Relaxed structures: P4/mmm TiAl(101) on Pna21 BeSiN2(010)

5 cells of TiAl(101) on 3 of BeSiN2(010), with [10-1] along [100]; the film is strained by +0.7% and −0.1% in the plane and +0.1% along its normal. The learned potential PET-MAD placed the film on the substrate, for up to three pairs of terminations. DFT then relaxed up to 6 Å on each side of the interface, with the rest of the substrate held and the rest of the film rigid, and the same atoms of each slab alone.

The interface (25 Al, 36 Be, 72 N, 36 Si and 25 Ti atoms), relaxed in r2SCAN+rVV10:
194
Lattice="0 4.9695 0 -14.0166 0 0 0 0 40.32" pbc="T T F"
N -13.432 2.895 6.647
N -8.76 2.895 6.647
N -4.087 2.895 6.647
N -11.046 4.52 6.713
N -6.373 4.52 6.713
N -1.701 4.52 6.713
Si -11.831 3.055 6.876
Si -7.159 3.055 6.876
Si -2.487 3.055 6.876
Be -9.44 4.339 6.869
Be -4.768 4.339 6.869
Be -0.096 4.339 6.869
Be -14.013 2.042 7.987
N -11.097 2.042 8.036
Be -9.341 2.042 7.987
N -6.425 2.042 8.036
Be -4.668 2.042 7.987
N -1.753 2.042 8.036
N -13.422 0.374 8.087
Si -11.676 0.424 8.059
N -8.75 0.374 8.087
Si -7.004 0.424 8.059
N -4.078 0.374 8.087
Si -2.332 0.424 8.059
N -13.448 2.905 9.539
N -8.776 2.905 9.539
N -4.103 2.905 9.539
Si -14.013 4.543 9.53
Si -9.341 4.543 9.53
Si -4.669 4.543 9.53
N -11.092 4.585 9.504
N -6.42 4.585 9.504
N -1.748 4.585 9.504
Be -11.687 2.905 9.561
Be -7.014 2.905 9.561
Be -2.342 2.905 9.561
N -13.452 0.425 10.932
Be -11.679 0.41 10.945
N -8.78 0.425 10.932
Be -7.007 0.41 10.945
N -4.108 0.425 10.932
Be -2.335 0.41 10.945
Si -14.014 2.063 10.946
Si -9.342 2.063 10.946
Si -4.669 2.063 10.946
N -11.09 2.091 10.963
N -6.418 2.091 10.963
N -1.746 2.091 10.963
N -13.426 2.878 12.364
Si -11.678 2.907 12.381
N -8.754 2.878 12.364
Si -7.006 2.907 12.381
N -4.082 2.878 12.364
Si -2.333 2.907 12.381
N -11.116 4.547 12.399
N -6.444 4.547 12.399
N -1.772 4.547 12.399
Be -14.015 4.559 12.382
Be -9.343 4.559 12.382
Be -4.671 4.559 12.382
N -13.426 0.394 13.832
Si -11.678 0.422 13.815
N -8.754 0.394 13.832
Si -7.006 0.422 13.815
N -4.082 0.394 13.832
Si -2.333 0.422 13.815
Be -14.015 2.075 13.814
N -11.116 2.062 13.798
Be -9.343 2.075 13.814
N -6.444 2.062 13.798
Be -4.671 2.075 13.814
N -1.772 2.062 13.798
N -11.09 4.576 15.233
N -6.418 4.576 15.233
N -1.746 4.576 15.233
N -13.452 2.907 15.268
Be -11.679 2.895 15.252
N -8.78 2.907 15.268
Be -7.007 2.895 15.252
N -4.108 2.907 15.268
Be -2.335 2.895 15.252
Si -14.014 4.548 15.251
Si -9.342 4.548 15.251
Si -4.669 4.548 15.251
N -13.452 0.422 16.667
Be -11.679 0.41 16.684
N -8.78 0.422 16.667
Be -7.007 0.41 16.684
N -4.108 0.422 16.667
Be -2.335 0.41 16.684
Si -14.014 2.063 16.685
N -11.09 2.091 16.702
Si -9.342 2.063 16.685
N -6.418 2.091 16.702
Si -4.669 2.063 16.685
N -1.746 2.091 16.702
N -13.435 2.885 18.1
Si -11.684 2.902 18.103
N -8.75 2.878 18.105
Si -7.001 2.902 18.136
N -4.088 2.879 18.116
Si -2.34 2.906 18.129
N -11.113 4.534 18.089
N -6.44 4.546 18.143
Be -9.332 4.554 18.109
Be -4.678 4.562 18.133
N -1.781 4.55 18.135
Be -0.01 4.56 18.108
N -13.435 0.404 19.538
Si -11.685 0.407 19.475
Si -2.355 0.429 19.541
N -11.119 2.04 19.498
Be -9.344 2.071 19.549
Be -0.013 2.075 19.544
N -8.754 0.394 19.551
Si -7.003 0.418 19.56
N -4.097 0.409 19.591
N -6.448 2.066 19.575
Be -4.679 2.091 19.589
N -1.786 2.069 19.567
N -11.098 4.499 20.865
Be -11.712 2.848 20.963
N -13.463 2.942 20.964
N -8.798 2.932 21.024
Si -9.353 4.559 20.974
N -6.415 4.569 20.994
N -1.743 4.575 20.956
Si -0.004 4.569 20.969
Be -7.04 2.88 21.09
Be -2.34 2.913 21.07
N -4.098 2.961 21.067
Si -4.661 4.597 21.054
Be -11.8 0.467 21.983
Be -2.298 0.509 22.246
N -13.406 0.46 22.325
N -8.78 0.506 22.309
Be -7.109 0.472 22.278
N -11.213 1.907 22.313
N -4.009 0.539 22.382
Si -13.876 2.146 22.444
Si -9.519 2.083 22.392
Si -4.689 2.148 22.51
N -6.456 2.007 22.602
N -1.64 2.03 22.673
Al -7.134 3.301 24.233
Ti -11.577 0.99 24.343
Al -1.769 3.357 24.276
Ti -8.665 0.747 24.397
Ti -0.418 0.771 24.427
Ti -3.2 0.95 24.425
Ti -5.897 0.798 24.509
Al -10.067 3.373 24.542
Al -12.989 3.361 24.553
Al -4.434 3.382 24.668
Ti -11.498 2.443 26.739
Ti -8.656 2.487 26.729
Ti -5.884 2.477 26.749
Al -1.71 4.941 26.745
Al -12.911 4.959 26.72
Al -10.102 4.952 26.736
Ti -3.063 2.446 26.803
Ti -0.32 2.473 26.753
Al -7.281 4.942 26.761
Al -4.477 4.965 26.795
Al -12.89 1.558 29.058
Al -10.087 1.558 29.058
Al -7.284 1.558 29.058
Al -4.48 1.558 29.058
Al -1.677 1.558 29.058
Ti -11.489 4.043 29.058
Ti -8.685 4.043 29.058
Ti -5.882 4.043 29.058
Ti -3.079 4.043 29.058
Ti -0.275 4.043 29.058
Ti -11.49 0.667 31.345
Ti -8.686 0.667 31.345
Ti -5.883 0.667 31.345
Ti -3.08 0.667 31.345
Ti -0.277 0.667 31.345
Al -12.89 3.151 31.369
Al -10.086 3.151 31.369
Al -7.283 3.151 31.369
Al -4.479 3.151 31.369
Al -1.676 3.151 31.369
Ti -11.49 2.259 33.622
Ti -8.687 2.259 33.622
Ti -5.883 2.259 33.622
Ti -3.08 2.259 33.622
Ti -0.277 2.259 33.622
Al -12.892 4.728 33.742
Al -10.089 4.728 33.742
Al -7.285 4.728 33.742
Al -4.482 4.728 33.742
Al -1.679 4.728 33.742

The strained slab of P4/mmm TiAl(101) alone (25 Al and 25 Ti atoms), relaxed in r2SCAN+rVV10:
50
Lattice="0 4.9695 0 -14.0166 0 0 0 0 22.4" pbc="T T F"
Al -13.007 3.283 6.533
Al -10.204 3.283 6.533
Al -7.4 3.283 6.533
Al -4.597 3.283 6.533
Al -1.793 3.283 6.533
Ti -11.605 0.78 6.657
Ti -8.802 0.78 6.657
Ti -5.999 0.78 6.657
Ti -3.195 0.78 6.657
Ti -0.392 0.78 6.657
Ti -11.605 2.364 8.9
Ti -8.802 2.364 8.9
Ti -5.998 2.364 8.9
Ti -3.195 2.364 8.9
Ti -0.392 2.364 8.9
Al -13.006 4.841 8.887
Al -10.203 4.841 8.887
Al -7.4 4.841 8.887
Al -4.596 4.841 8.887
Al -1.793 4.841 8.887
Al -13.006 1.453 11.197
Al -10.203 1.453 11.197
Al -7.4 1.453 11.197
Al -4.596 1.453 11.197
Al -1.793 1.453 11.197
Ti -11.605 3.938 11.197
Ti -8.801 3.938 11.197
Ti -5.998 3.938 11.197
Ti -3.195 3.938 11.197
Ti -0.392 3.938 11.197
Ti -11.606 0.563 13.484
Ti -8.803 0.563 13.484
Ti -5.999 0.563 13.484
Ti -3.196 0.563 13.484
Ti -0.393 0.563 13.484
Al -13.006 3.046 13.508
Al -10.202 3.046 13.508
Al -7.399 3.046 13.508
Al -4.596 3.046 13.508
Al -1.792 3.046 13.508
Ti -11.606 2.154 15.761
Ti -8.803 2.154 15.761
Ti -5.999 2.154 15.761
Ti -3.196 2.154 15.761
Ti -0.393 2.154 15.761
Al -13.008 4.624 15.881
Al -10.205 4.624 15.881
Al -7.402 4.624 15.881
Al -4.598 4.624 15.881
Al -1.795 4.624 15.881

The interface (25 Al, 36 Be, 72 N, 36 Si and 25 Ti atoms), relaxed in r2SCAN+rVV10:
194
Lattice="0 4.9695 0 -14.0166 0 0 0 0 40.32" pbc="T T F"
N -11.029 2.101 6.633
N -6.357 2.101 6.633
N -1.684 2.101 6.633
N -13.398 0.455 6.697
N -8.725 0.455 6.697
N -4.053 0.455 6.697
Be -9.466 1.942 6.841
Be -4.794 1.942 6.841
Be -0.122 1.942 6.841
Si -11.762 0.672 6.886
Si -7.089 0.672 6.886
Si -2.417 0.672 6.886
Be -11.666 2.931 7.986
Be -6.993 2.931 7.986
Be -2.321 2.931 7.986
Si -14.007 4.538 8.039
Si -9.334 4.538 8.039
Si -4.662 4.538 8.039
N -11.081 4.565 8.028
N -6.409 4.565 8.028
N -1.736 4.565 8.028
N -13.445 2.904 8.077
N -8.773 2.904 8.077
N -4.101 2.904 8.077
N -13.457 0.411 9.487
Be -11.682 0.413 9.546
N -8.784 0.411 9.487
Be -7.01 0.413 9.546
N -4.112 0.411 9.487
Be -2.338 0.413 9.546
Si -14.013 2.058 9.512
N -11.086 2.089 9.525
Si -9.341 2.058 9.512
N -6.414 2.089 9.525
Si -4.669 2.058 9.512
N -1.741 2.089 9.525
N -13.423 2.878 10.918
Si -11.678 2.907 10.933
N -8.751 2.878 10.918
Si -7.006 2.907 10.933
N -4.079 2.878 10.918
Si -2.333 2.907 10.933
Be -14.015 4.559 10.934
Be -9.343 4.559 10.934
Be -4.671 4.559 10.934
N -11.116 4.547 10.951
N -6.444 4.547 10.951
N -1.772 4.547 10.951
N -11.116 2.062 12.349
N -6.444 2.062 12.349
N -1.772 2.062 12.349
N -13.426 0.394 12.384
Si -11.678 0.422 12.367
N -8.754 0.394 12.384
Si -7.006 0.422 12.367
N -4.082 0.394 12.384
Si -2.333 0.422 12.367
Be -14.015 2.075 12.366
Be -9.343 2.075 12.366
Be -4.671 2.075 12.366
N -13.452 2.907 13.82
Be -11.679 2.895 13.803
N -8.78 2.907 13.82
Be -7.007 2.895 13.803
N -4.108 2.907 13.82
Be -2.335 2.895 13.803
Si -14.014 4.548 13.802
Si -9.342 4.548 13.802
Si -4.669 4.548 13.802
N -11.09 4.576 13.785
N -6.418 4.576 13.785
N -1.746 4.576 13.785
N -13.452 0.422 15.219
Be -11.679 0.41 15.235
N -8.78 0.422 15.219
Be -7.007 0.41 15.235
N -4.108 0.422 15.219
Be -2.335 0.41 15.235
Si -14.014 2.063 15.236
Si -9.342 2.063 15.236
Si -4.669 2.063 15.236
N -11.09 2.091 15.254
N -6.418 2.091 15.254
N -1.746 2.091 15.254
N -13.426 2.878 16.655
Si -11.678 2.907 16.672
N -8.754 2.878 16.655
Si -7.006 2.907 16.672
N -4.082 2.878 16.655
Si -2.333 2.907 16.672
N -11.116 4.547 16.689
N -6.444 4.547 16.689
N -1.772 4.547 16.689
Be -14.015 4.559 16.673
Be -9.343 4.559 16.673
Be -4.671 4.559 16.673
N -13.431 0.394 18.14
Si -11.683 0.421 18.116
N -8.764 0.399 18.123
Si -7.016 0.421 18.103
N -4.079 0.4 18.1
Si -2.325 0.42 18.112
N -11.123 2.064 18.09
Be -9.354 2.079 18.105
N -6.447 2.058 18.077
Be -4.672 2.071 18.072
N -1.769 2.062 18.09
Be 0 2.078 18.118
Be -11.694 2.894 19.541
Be -7.035 2.897 19.5
N -4.112 2.907 19.496
Be -2.334 2.89 19.537
Si -4.678 4.542 19.491
N -11.102 4.578 19.547
Si -9.353 4.554 19.54
N -6.426 4.565 19.517
N -1.753 4.57 19.542
N -13.47 2.906 19.58
N -8.792 2.914 19.552
Si 0 4.554 19.569
N -4.121 0.442 20.91
N -6.441 2.057 20.902
Si -4.71 2.063 20.882
N -13.472 0.442 21.009
Be -11.684 0.417 21.048
N -8.769 0.446 20.956
Be -7.027 0.406 21.006
Be -2.35 0.387 21.027
N -11.082 2.075 20.97
Si -9.335 2.082 20.996
N -1.781 2.058 21.005
Si -0.028 2.08 21.025
N -4.192 2.983 22.228
Be -4.783 4.525 22.158
Si -6.944 2.891 22.319
N -13.406 3.002 22.341
N -8.716 2.978 22.347
Be -9.352 4.539 22.281
Be -0.149 4.507 22.344
Si -11.662 2.933 22.353
Si -2.474 2.871 22.392
N -1.851 4.494 22.515
N -11.036 4.555 22.508
N -6.407 4.562 22.468
Al -2.781 0.586 24.15
Al -11.44 0.685 24.221
Al -6.131 0.696 24.154
Ti -4.406 2.865 24.342
Ti -10.134 3.224 24.37
Ti -12.947 3.117 24.486
Ti -1.566 3.191 24.605
Ti -7.401 3.257 24.58
Al -0.145 0.703 24.657
Al -8.771 0.769 24.671
Ti -4.459 4.859 26.436
Al -11.457 2.266 26.724
Al -5.845 2.342 26.726
Al -3.077 2.32 26.746
Ti -1.674 4.821 26.747
Al -8.701 2.319 26.786
Al -0.228 2.301 26.827
Ti -10.084 4.731 26.774
Ti -12.835 4.77 26.8
Ti -7.245 4.862 26.753
Ti -12.863 1.394 29.047
Ti -10.06 1.394 29.047
Ti -7.257 1.394 29.047
Ti -4.453 1.394 29.047
Ti -1.65 1.394 29.047
Al -11.462 3.879 29.047
Al -8.658 3.879 29.047
Al -5.855 3.879 29.047
Al -3.052 3.879 29.047
Al -0.248 3.879 29.047
Ti -12.864 2.988 31.333
Ti -10.061 2.988 31.333
Ti -7.258 2.988 31.333
Ti -4.454 2.988 31.333
Ti -1.651 2.988 31.333
Al -11.461 0.502 31.357
Al -8.657 0.502 31.357
Al -5.854 0.502 31.357
Al -3.051 0.502 31.357
Al -0.247 0.502 31.357
Ti -12.864 4.579 33.611
Ti -10.061 4.579 33.611
Ti -7.258 4.579 33.611
Ti -4.455 4.579 33.611
Ti -1.651 4.579 33.611
Al -11.463 2.079 33.73
Al -8.66 2.079 33.73
Al -5.857 2.079 33.73
Al -3.053 2.079 33.73
Al -0.25 2.079 33.73
